Relaxed crystal structures

K2NaOsO6 (Fm-3m), relaxed in r2SCAN:
{"group": "Fm-3m", "cell": {"a": 8.299}, "sites": [["K", "8c", 0.25, 0.25, 0.25], ["Na", "4a", 0, 0, 0], ["Os", "4b", 0.5, 0.5, 0.5], ["O", "24e", 0.2785, 0, 0]]}

Sr2NiOsO6 (I4/m), relaxed in r2SCAN:
{"group": "I4/m", "cell": {"a": 5.508, "c": 7.952}, "sites": [["Sr", "4d", 0, 0.5, 0.25], ["Ni", "2a", 0, 0, 0], ["Os", "2b", 0, 0, 0.5], ["O", "4e", 0, 0, 0.2567], ["O", "8h", 0.2904, 0.2232, 0]]}

Cs2KOsO4(O2) (Imm2), relaxed in r2SCAN:
{"group": "Imm2", "cell": {"a": 6.242, "b": 9.286, "c": 6.543}, "sites": [["Cs", "4d", 0, 0.2438, 0], ["K", "2a", 0, 0, 0.4904], ["Os", "2b", 0, 0.5, 0.4548], ["O", "4c", 0.2605, 0, 0.8091], ["O", "4c", 0.3814, 0, 0.2445], ["O", "4d", 0, 0.2994, 0.4722]]}

Cs2KOsO4(O2) (Pmn21), relaxed in r2SCAN:
{"group": "Pmn2_1", "cell": {"a": 8.885, "b": 6.483, "c": 6.49}, "sites": [["Cs", "4b", 0.25, 0.248, 0], ["K", "2a", 0, 0.2487, 0.4946], ["Os", "2a", 0, 0.7332, 0.0129], ["O", "2a", 0, 0.5392, 0.2069], ["O", "2a", 0, 0.5475, 0.8024], ["O", "2a", 0, 0.9435, 0.1978], ["O", "2a", 0, 0.9606, 0.7862], ["O", "4b", 0.2006, 0.7716, 0.9739]]}
